Relaxed surfaces of Cu3Sn (Cmcm)

Miller indices refer to the conventional cell with roughly a = 5.5 Å, b = 38.2 Å, c = 4.3 Å. A slab's termination, or an adsorbate's site, needn't be the most stable one. Unless it was free, the lattice is the bulk crystal's, which may come from another functional.

A (010) slab with CO2H added as an adsorbate (1 C, 48 Cu, 1 H, 2 O and 16 Sn atoms), relaxed in RPBE with the first 32 atoms held:
68
Lattice="4.3821 5.6028 0 -4.3821 5.6028 0 0 0 32.4686" pbc="T T F"
Sn -3.287 5.603 5.771
Sn 1.096 5.603 5.771
Cu 1.096 2.801 6.274
Cu 1.096 8.404 6.274
Cu -1.096 4.208 6.806
Cu 3.287 4.208 6.806
Cu -1.096 6.998 6.806
Cu 3.287 6.998 6.806
Cu -3.287 4.275 8.346
Cu 1.096 4.275 8.346
Cu -3.287 6.93 8.346
Cu 1.096 6.93 8.346
Cu -1.096 5.603 9.053
Cu 3.287 5.603 9.053
Sn -1.096 2.801 9.248
Sn -1.096 8.404 9.248
Sn -3.287 5.603 10.842
Sn 1.096 5.603 10.842
Cu 1.096 2.801 11.052
Cu 1.096 8.404 11.052
Cu -1.096 1.467 11.753
Cu -1.096 4.136 11.753
Cu -1.096 7.07 11.753
Cu -1.096 9.738 11.753
Cu 1.096 1.467 13.293
Cu 1.096 4.136 13.293
Cu 1.096 7.07 13.293
Cu 1.096 9.738 13.293
Cu -1.096 2.801 13.995
Cu -1.096 8.404 13.995
Sn -1.096 5.603 14.205
Sn 3.287 5.603 14.205
Sn 1.093 2.796 15.773
Sn 1.098 8.399 15.773
Cu -3.284 5.596 15.971
Cu 1.094 5.596 15.972
Cu -1.095 4.207 16.694
Cu 3.287 4.243 16.676
Cu -1.095 6.967 16.664
Cu 3.287 6.986 16.709
Cu 1.088 1.409 18.211
Cu 1.087 4.183 18.221
Cu 1.104 7.012 18.211
Cu 1.105 9.786 18.221
Cu -1.095 8.409 18.864
Cu -1.095 2.786 18.954
Sn -1.094 5.636 19.135
Sn 3.287 5.573 19.159
Sn 1.138 2.788 20.699
Sn 1.055 8.39 20.698
Cu -3.281 5.589 20.916
Cu 1.091 5.588 20.918
Cu -1.094 4.172 21.439
Cu 3.287 6.923 21.581
Cu -1.094 6.997 21.719
Cu 3.288 4.218 21.756
Cu 1.097 1.411 23.146
Cu 1.097 7.015 23.148
Cu 1.105 4.196 23.169
Cu 1.091 9.802 23.166
Cu -1.094 2.798 23.647
Sn -1.092 5.506 24.035
Cu -1.09 8.471 24.003
Sn 3.29 5.687 24.182
C -1.089 7.757 25.874
O -1.099 6.517 26.126
H -1.067 9.456 26.699
O -1.079 8.524 26.989

A (010) slab with CO2H added as an adsorbate (1 C, 48 Cu, 1 H, 2 O and 16 Sn atoms), relaxed in RPBE with the first 32 atoms held:
68
Lattice="4.3821 5.6028 0 -4.3821 5.6028 0 0 0 32.4686" pbc="T T F"
Sn -1.096 5.603 5.783
Sn 3.287 5.603 5.783
Cu -1.096 2.801 6.256
Cu -1.096 8.404 6.256
Cu 1.096 1.422 6.797
Cu 1.096 4.181 6.797
Cu 1.096 7.024 6.797
Cu 1.096 9.784 6.797
Cu -1.096 4.262 8.34
Cu 3.287 4.262 8.34
Cu -1.096 6.944 8.34
Cu 3.287 6.944 8.34
Cu -3.287 5.603 8.998
Cu 1.096 5.603 8.998
Sn 1.096 2.801 9.294
Sn 1.096 8.404 9.294
Sn -1.096 5.603 10.812
Sn 3.287 5.603 10.812
Cu -1.096 2.801 11.094
Cu -1.096 8.404 11.094
Cu 1.096 1.405 11.77
Cu 1.096 4.198 11.77
Cu 1.096 7.008 11.77
Cu 1.096 9.8 11.77
Cu -1.096 4.238 13.292
Cu 3.287 4.238 13.292
Cu -1.096 6.967 13.292
Cu 3.287 6.967 13.292
Cu -3.287 5.603 14.03
Cu 1.096 5.603 14.03
Sn 1.096 2.801 14.19
Sn 1.096 8.404 14.19
Sn -1.096 5.592 15.79
Sn 3.287 5.592 15.792
Cu -1.096 2.826 15.923
Cu -1.094 8.363 15.928
Cu 1.102 1.478 16.69
Cu 1.093 4.105 16.707
Cu 1.085 7.078 16.704
Cu 1.1 9.695 16.71
Cu -1.105 1.576 18.142
Cu -1.092 9.604 18.164
Cu -1.099 4.2 18.26
Cu -1.092 6.988 18.275
Cu 1.089 2.78 18.987
Cu 1.094 8.386 19.011
Sn -3.404 5.604 19.116
Sn 1.217 5.563 19.135
Sn -1.094 2.752 20.715
Sn -1.101 8.449 20.73
Cu -1.085 5.581 20.763
Cu 3.289 5.508 21.318
Cu -3.255 4.275 21.531
Cu 1.092 6.927 21.519
Cu 1.082 1.403 21.604
Cu 1.095 4.219 21.709
Cu -1.102 6.964 22.998
Cu -1.096 4.231 23.117
Cu -1.136 1.493 23.252
Cu 1.111 8.431 23.601
Cu -1.144 9.677 23.608
Cu 0.954 2.78 23.826
Sn -3.257 5.619 24.014
Sn 1.017 5.727 24.107
C -1.453 8.983 25.483
O 1.853 2.834 25.789
H 0.215 9.61 26.145
O -0.575 9.153 26.502

A (010) slab with CO2H added as an adsorbate (1 C, 48 Cu, 1 H, 2 O and 16 Sn atoms), relaxed in RPBE with the first 32 atoms held:
68
Lattice="4.3821 5.6028 0 -4.3821 5.6028 0 0 0 32.4686" pbc="T T F"
Sn -1.096 5.603 5.783
Sn 3.287 5.603 5.783
Cu -1.096 2.801 6.256
Cu -1.096 8.404 6.256
Cu 1.096 1.422 6.797
Cu 1.096 4.181 6.797
Cu 1.096 7.024 6.797
Cu 1.096 9.784 6.797
Cu -1.096 4.262 8.34
Cu 3.287 4.262 8.34
Cu -1.096 6.944 8.34
Cu 3.287 6.944 8.34
Cu -3.287 5.603 8.998
Cu 1.096 5.603 8.998
Sn 1.096 2.801 9.294
Sn 1.096 8.404 9.294
Sn -1.096 5.603 10.812
Sn 3.287 5.603 10.812
Cu -1.096 2.801 11.094
Cu -1.096 8.404 11.094
Cu 1.096 1.405 11.77
Cu 1.096 4.198 11.77
Cu 1.096 7.008 11.77
Cu 1.096 9.8 11.77
Cu -1.096 4.238 13.292
Cu 3.287 4.238 13.292
Cu -1.096 6.967 13.292
Cu 3.287 6.967 13.292
Cu -3.287 5.603 14.03
Cu 1.096 5.603 14.03
Sn 1.096 2.801 14.19
Sn 1.096 8.404 14.19
Sn -1.095 5.589 15.783
Sn 3.284 5.59 15.785
Cu -1.096 2.815 15.947
Cu -1.096 8.36 15.946
Cu 1.099 1.462 16.688
Cu 1.091 4.099 16.692
Cu 1.091 7.082 16.69
Cu 1.096 9.705 16.707
Cu -1.105 1.561 18.184
Cu -1.102 4.197 18.249
Cu -1.097 9.638 18.165
Cu -1.093 7.008 18.279
Cu 1.086 2.78 18.959
Cu 1.093 8.405 18.991
Sn -3.384 5.595 19.126
Sn 1.188 5.577 19.104
Sn -1.076 2.819 20.745
Sn -1.121 8.497 20.734
Cu -1.096 5.625 20.782
Cu 3.28 5.595 21.24
Cu 1.081 7.057 21.429
Cu -3.279 4.322 21.64
Cu 1.089 4.331 21.641
Cu -3.285 6.969 21.572
Cu -1.104 6.991 23.021
Cu -1.035 4.273 23.17
Cu -1.014 1.516 23.265
Cu -1.049 9.663 23.497
Cu 1.237 8.452 23.647
Cu 1.13 2.816 23.695
Sn 1.097 5.783 24.008
Sn -3.229 5.651 24.176
C 2.729 3.73 25.438
H -0.542 7.818 25.679
O 1.998 4.566 26.007
O -1.066 8.422 26.249

A (010) slab (48 Cu and 16 Sn atoms), relaxed in RPBE with the first 32 atoms held:
64
Lattice="4.3821 5.6028 0 -4.3821 5.6028 0 0 0 32.4686" pbc="T T F"
Sn -3.287 5.603 5.771
Sn 1.096 5.603 5.771
Cu 1.096 2.801 6.274
Cu 1.096 8.404 6.274
Cu -1.096 4.208 6.806
Cu 3.287 4.208 6.806
Cu -1.096 6.998 6.806
Cu 3.287 6.998 6.806
Cu -3.287 4.275 8.346
Cu 1.096 4.275 8.346
Cu -3.287 6.93 8.346
Cu 1.096 6.93 8.346
Cu -1.096 5.603 9.053
Cu 3.287 5.603 9.053
Sn -1.096 2.801 9.248
Sn -1.096 8.404 9.248
Sn -3.287 5.603 10.842
Sn 1.096 5.603 10.842
Cu 1.096 2.801 11.052
Cu 1.096 8.404 11.052
Cu -1.096 1.467 11.753
Cu -1.096 4.136 11.753
Cu -1.096 7.07 11.753
Cu -1.096 9.738 11.753
Cu 1.096 1.467 13.293
Cu 1.096 4.136 13.293
Cu 1.096 7.07 13.293
Cu 1.096 9.738 13.293
Cu -1.096 2.801 13.995
Cu -1.096 8.404 13.995
Sn -1.096 5.603 14.205
Sn 3.287 5.603 14.205
Sn 1.096 2.791 15.761
Sn 1.096 8.393 15.761
Cu -3.286 5.591 15.996
Cu 1.096 5.591 15.996
Cu -1.095 4.209 16.691
Cu 3.287 4.209 16.691
Cu -1.095 6.97 16.695
Cu 3.287 6.971 16.695
Cu 1.096 1.412 18.219
Cu 1.096 4.159 18.223
Cu 1.096 7.015 18.219
Cu 1.096 9.761 18.223
Cu -1.095 2.785 18.942
Cu -1.095 8.387 18.94
Sn -1.095 5.585 19.139
Sn 3.287 5.585 19.139
Sn 1.098 2.772 20.703
Sn 1.095 8.374 20.703
Cu -3.286 5.572 20.953
Cu 1.096 5.572 20.953
Cu -1.095 4.237 21.62
Cu 3.287 4.24 21.621
Cu -1.095 6.901 21.626
Cu 3.287 6.906 21.624
Cu 1.096 4.157 23.169
Cu -3.286 6.983 23.17
Cu 1.096 6.983 23.17
Cu 1.097 9.76 23.169
Cu -1.095 2.769 23.698
Cu -1.095 8.372 23.696
Sn -1.095 5.569 24.19
Sn 3.287 5.569 24.189

A (010) slab with CO2H added as an adsorbate (1 C, 48 Cu, 1 H, 2 O and 16 Sn atoms), relaxed in RPBE with the first 32 atoms held:
68
Lattice="4.3821 5.6028 0 -4.3821 5.6028 0 0 0 32.4686" pbc="T T F"
Sn -1.096 5.603 5.783
Sn 3.287 5.603 5.783
Cu -1.096 2.801 6.256
Cu -1.096 8.404 6.256
Cu 1.096 1.422 6.797
Cu 1.096 4.181 6.797
Cu 1.096 7.024 6.797
Cu 1.096 9.784 6.797
Cu -1.096 4.262 8.34
Cu 3.287 4.262 8.34
Cu -1.096 6.944 8.34
Cu 3.287 6.944 8.34
Cu -3.287 5.603 8.998
Cu 1.096 5.603 8.998
Sn 1.096 2.801 9.294
Sn 1.096 8.404 9.294
Sn -1.096 5.603 10.812
Sn 3.287 5.603 10.812
Cu -1.096 2.801 11.094
Cu -1.096 8.404 11.094
Cu 1.096 1.405 11.77
Cu 1.096 4.198 11.77
Cu 1.096 7.008 11.77
Cu 1.096 9.8 11.77
Cu -1.096 4.238 13.292
Cu 3.287 4.238 13.292
Cu -1.096 6.967 13.292
Cu 3.287 6.967 13.292
Cu -3.287 5.603 14.03
Cu 1.096 5.603 14.03
Sn 1.096 2.801 14.19
Sn 1.096 8.404 14.19
Sn -1.099 5.607 15.773
Sn 3.292 5.607 15.773
Cu -1.096 2.811 15.98
Cu -1.093 8.414 15.979
Cu 1.097 1.49 16.678
Cu 1.097 4.138 16.676
Cu 1.097 7.083 16.681
Cu 1.097 9.725 16.686
Cu -1.1 1.475 18.221
Cu -1.105 4.138 18.236
Cu -1.088 7.078 18.221
Cu -1.083 9.741 18.236
Cu 1.097 2.818 18.936
Cu 1.098 8.392 18.958
Sn -3.284 5.635 19.105
Sn 1.098 5.59 19.101
Sn -1.079 2.79 20.729
Sn -1.107 8.392 20.728
Cu -1.083 5.583 20.851
Cu 3.278 5.584 20.851
Cu -3.284 4.232 21.456
Cu 1.098 6.904 21.568
Cu 1.097 4.211 21.721
Cu -3.284 6.987 21.659
Cu 3.283 4.219 23.145
Cu -1.085 6.966 23.12
Cu 3.283 6.972 23.121
Cu -1.086 4.22 23.151
Cu 1.098 8.417 23.619
Cu 1.099 2.75 23.894
Sn -3.284 5.535 24.076
Sn 1.1 5.662 24.164
O 1.113 2.636 25.969
O -3.296 5.968 26.281
C 1.105 1.589 26.669
H 1.115 1.719 27.771

A (010) slab with CO2H added as an adsorbate (1 C, 48 Cu, 1 H, 2 O and 16 Sn atoms), relaxed in RPBE with the first 32 atoms held:
68
Lattice="4.3821 5.6028 0 -4.3821 5.6028 0 0 0 32.4686" pbc="T T F"
Sn -3.287 5.603 5.771
Sn 1.096 5.603 5.771
Cu 1.096 2.801 6.274
Cu 1.096 8.404 6.274
Cu -1.096 4.208 6.806
Cu 3.287 4.208 6.806
Cu -1.096 6.998 6.806
Cu 3.287 6.998 6.806
Cu -3.287 4.275 8.346
Cu 1.096 4.275 8.346
Cu -3.287 6.93 8.346
Cu 1.096 6.93 8.346
Cu -1.096 5.603 9.053
Cu 3.287 5.603 9.053
Sn -1.096 2.801 9.248
Sn -1.096 8.404 9.248
Sn -3.287 5.603 10.842
Sn 1.096 5.603 10.842
Cu 1.096 2.801 11.052
Cu 1.096 8.404 11.052
Cu -1.096 1.467 11.753
Cu -1.096 4.136 11.753
Cu -1.096 7.07 11.753
Cu -1.096 9.738 11.753
Cu 1.096 1.467 13.293
Cu 1.096 4.136 13.293
Cu 1.096 7.07 13.293
Cu 1.096 9.738 13.293
Cu -1.096 2.801 13.995
Cu -1.096 8.404 13.995
Sn -1.096 5.603 14.205
Sn 3.287 5.603 14.205
Sn 1.098 2.804 15.772
Sn 1.094 8.407 15.772
Cu -3.284 5.61 15.974
Cu 1.094 5.61 15.975
Cu -1.095 4.234 16.672
Cu 3.288 4.222 16.692
Cu -1.095 6.991 16.69
Cu 3.288 6.974 16.679
Cu 1.107 1.42 18.225
Cu 1.104 4.19 18.211
Cu 1.088 7.023 18.225
Cu 1.09 9.793 18.21
Cu -1.093 2.795 18.886
Cu -1.093 8.422 18.936
Sn -1.093 5.576 19.14
Sn 3.289 5.626 19.139
Sn 1.077 2.818 20.697
Sn 1.121 8.423 20.697
Cu -3.292 5.628 20.907
Cu 1.108 5.628 20.908
Cu -1.091 7.006 21.471
Cu 3.29 4.29 21.586
Cu -1.091 1.4 21.746
Cu -1.091 4.21 21.681
Cu -3.289 4.222 23.141
Cu 1.108 4.215 23.138
Cu 1.097 1.403 23.171
Cu 1.104 7.012 23.164
Cu -1.09 8.395 23.648
Cu -1.091 2.851 23.924
Sn -1.089 5.672 24.081
Sn 3.288 5.546 24.177
O -1.084 2.981 25.997
O -1.066 5.254 26.29
C -1.07 4.033 26.689
H -1.058 3.912 27.792

A (010) slab (48 Cu and 16 Sn atoms), relaxed in RPBE with the first 32 atoms held:
64
Lattice="4.3821 5.6028 0 -4.3821 5.6028 0 0 0 32.4686" pbc="T T F"
Sn -1.096 5.603 5.783
Sn 3.287 5.603 5.783
Cu -1.096 2.801 6.256
Cu -1.096 8.404 6.256
Cu 1.096 1.422 6.797
Cu 1.096 4.181 6.797
Cu 1.096 7.024 6.797
Cu 1.096 9.784 6.797
Cu -1.096 4.262 8.34
Cu 3.287 4.262 8.34
Cu -1.096 6.944 8.34
Cu 3.287 6.944 8.34
Cu -3.287 5.603 8.998
Cu 1.096 5.603 8.998
Sn 1.096 2.801 9.294
Sn 1.096 8.404 9.294
Sn -1.096 5.603 10.812
Sn 3.287 5.603 10.812
Cu -1.096 2.801 11.094
Cu -1.096 8.404 11.094
Cu 1.096 1.405 11.77
Cu 1.096 4.198 11.77
Cu 1.096 7.008 11.77
Cu 1.096 9.8 11.77
Cu -1.096 4.238 13.292
Cu 3.287 4.238 13.292
Cu -1.096 6.967 13.292
Cu 3.287 6.967 13.292
Cu -3.287 5.603 14.03
Cu 1.096 5.603 14.03
Sn 1.096 2.801 14.19
Sn 1.096 8.404 14.19
Sn -1.095 5.601 15.781
Sn 3.286 5.601 15.781
Cu -1.095 2.799 15.959
Cu -1.097 8.402 15.958
Cu 1.095 1.482 16.694
Cu 1.095 4.114 16.696
Cu 1.095 7.084 16.691
Cu 1.095 9.721 16.69
Cu -1.096 1.476 18.223
Cu -1.095 4.12 18.224
Cu -1.097 7.079 18.223
Cu -1.098 9.724 18.224
Cu 1.094 2.798 18.987
Cu 1.094 8.4 18.971
Sn -3.288 5.598 19.104
Sn 1.094 5.6 19.109
Sn -1.108 2.797 20.73
Sn -1.087 8.399 20.73
Cu -1.098 5.598 20.906
Cu 3.286 5.598 20.905
Cu -3.288 4.286 21.612
Cu 1.094 4.26 21.601
Cu -3.288 6.934 21.597
Cu 1.094 6.91 21.616
Cu -1.093 4.201 23.156
Cu 3.28 4.202 23.156
Cu -1.1 6.996 23.157
Cu 3.287 6.995 23.157
Cu 1.093 2.796 23.673
Cu 1.094 8.401 23.678
Sn -3.289 5.596 24.172
Sn 1.093 5.599 24.181
